Relaxed surfaces of PbAl12 (I4/mmm)

Miller indices refer to the conventional cell with roughly a = 9.3 Å, c = 5.4 Å. A slab's termination, or an adsorbate's site, needn't be the most stable one. Unless it was free, the lattice is the bulk crystal's, which may come from another functional.

A (001) slab (48 Al and 4 Pb atoms), relaxed in r2SCAN:
52
Lattice="9.3512 0 0 0 9.3512 0 0 0 24.9906" pbc="T T F"
Al 2.235 2.235 7.447
Al 7.116 7.116 7.447
Pb 0 0 8.47
Al 4.726 2.621 8.565
Al 6.73 4.626 8.565
Al 2.621 4.726 8.565
Al 4.626 6.73 8.565
Al 3.355 0.108 8.845
Al 0.108 3.355 8.845
Al 9.243 5.996 8.845
Al 5.996 9.243 8.845
Al 7.165 2.186 9.585
Al 2.186 7.165 9.585
Al 2.465 2.465 10.082
Al 6.886 6.886 10.082
Pb 4.676 4.676 11.062
Al 1.983 0.003 11.23
Al 0.003 1.983 11.23
Al 9.348 7.368 11.23
Al 7.368 9.348 11.23
Al 4.689 1.346 11.255
Al 1.346 4.689 11.255
Al 8.005 4.662 11.255
Al 4.662 8.005 11.255
Al 6.944 2.408 12.318
Al 2.408 6.944 12.318
Al 2.268 2.268 12.672
Al 7.083 7.083 12.672
Al 3.329 0.014 13.735
Al 0.014 3.329 13.735
Al 9.337 6.022 13.735
Al 6.022 9.337 13.735
Al 4.679 2.693 13.76
Al 2.693 4.679 13.76
Al 6.658 4.672 13.76
Al 4.672 6.658 13.76
Pb 0 0 13.928
Al 7.141 2.21 14.908
Al 2.21 7.141 14.908
Al 2.49 2.49 15.406
Al 6.862 6.862 15.406
Al 4.784 1.321 16.146
Al 8.03 4.567 16.146
Al 1.321 4.784 16.146
Al 4.567 8.03 16.146
Al 2.055 0.05 16.425
Al 0.05 2.055 16.425
Al 9.301 7.297 16.425
Al 7.297 9.301 16.425
Pb 4.676 4.676 16.521
Al 6.911 2.44 17.543
Al 2.44 6.911 17.543

A (001) slab with O added as an adsorbate (48 Al, 1 O and 4 Pb atoms), relaxed in r2SCAN with the first 28 atoms held:
53
Lattice="9.3512 0 0 0 9.3512 0 0 0 24.9906" pbc="T T F"
Al 2.235 2.235 6.197
Al 7.116 7.116 6.197
Pb 0 0 7.22
Al 4.726 2.621 7.315
Al 6.73 4.626 7.315
Al 2.621 4.726 7.315
Al 4.626 6.73 7.315
Al 3.355 0.108 7.595
Al 0.108 3.355 7.595
Al 9.243 5.996 7.595
Al 5.996 9.243 7.595
Al 7.165 2.186 8.335
Al 2.186 7.165 8.335
Al 2.465 2.465 8.832
Al 6.886 6.886 8.832
Pb 4.676 4.676 9.812
Al 1.983 0.003 9.98
Al 4.689 1.346 10.005
Al 0.003 1.983 9.98
Al 1.346 4.689 10.005
Al 8.005 4.662 10.005
Al 9.348 7.368 9.98
Al 4.662 8.005 10.005
Al 7.368 9.348 9.98
Al 6.944 2.408 11.068
Al 2.408 6.944 11.068
Al 2.268 2.268 11.422
Al 7.083 7.083 11.422
Al 3.369 0.026 12.511
Al 4.682 2.703 12.519
Al 0.026 3.369 12.511
Al 2.703 4.682 12.519
Al 6.648 4.693 12.528
Al 4.693 6.648 12.528
Al 9.328 6.091 12.573
Al 6.091 9.328 12.573
Pb 0.101 0.101 12.66
Al 7.132 2.263 13.652
Al 2.263 7.132 13.652
Al 2.492 2.492 14.139
Al 6.908 6.908 14.227
Al 8.083 4.541 14.838
Al 4.541 8.083 14.838
Al 4.748 1.389 14.942
Al 1.389 4.748 14.942
Al 2.086 0.058 15.163
Al 7.137 0.132 15.235
Al 0.058 2.086 15.163
Pb 4.72 4.72 15.223
Al 0.132 7.137 15.235
O 7.888 7.888 15.514
Al 6.901 2.561 16.293
Al 2.561 6.901 16.293

A (001) slab with O added as an adsorbate (48 Al, 1 O and 4 Pb atoms), relaxed in r2SCAN with the first 28 atoms held:
53
Lattice="9.3512 0 0 0 9.3512 0 0 0 24.9906" pbc="T T F"
Al 2.235 2.235 6.197
Al 7.116 7.116 6.197
Pb 0 0 7.22
Al 4.726 2.621 7.315
Al 6.73 4.626 7.315
Al 2.621 4.726 7.315
Al 4.626 6.73 7.315
Al 3.355 0.108 7.595
Al 0.108 3.355 7.595
Al 9.243 5.996 7.595
Al 5.996 9.243 7.595
Al 7.165 2.186 8.335
Al 2.186 7.165 8.335
Al 2.465 2.465 8.832
Al 6.886 6.886 8.832
Pb 4.676 4.676 9.812
Al 1.983 0.003 9.98
Al 4.689 1.346 10.005
Al 0.003 1.983 9.98
Al 1.346 4.689 10.005
Al 8.005 4.662 10.005
Al 9.348 7.368 9.98
Al 4.662 8.005 10.005
Al 7.368 9.348 9.98
Al 6.944 2.408 11.068
Al 2.408 6.944 11.068
Al 2.268 2.268 11.422
Al 7.083 7.083 11.422
Al 3.307 0.002 12.542
Al 4.667 2.702 12.524
Al 0.015 3.316 12.516
Al 6.673 4.663 12.506
Al 9.333 6.041 12.54
Al 4.645 6.636 12.539
Al 6.024 9.315 12.542
Pb 0.033 0.014 12.737
Al 2.605 4.683 12.652
Al 7.127 2.214 13.662
Al 2.205 7.14 13.689
Al 2.446 2.413 14.109
Al 6.866 6.863 14.12
Al 8.112 4.576 14.845
Al 4.758 1.279 14.878
Al 4.548 7.975 14.95
Al 9.297 7.291 15.12
Al 7.245 9.285 15.144
Al 0.046 2.07 15.179
Pb 4.865 4.57 15.161
Al 1.403 4.654 15.211
Al 2.075 0.023 15.272
Al 6.913 2.419 16.283
Al 2.486 6.948 16.376
O 2.286 5.245 16.597
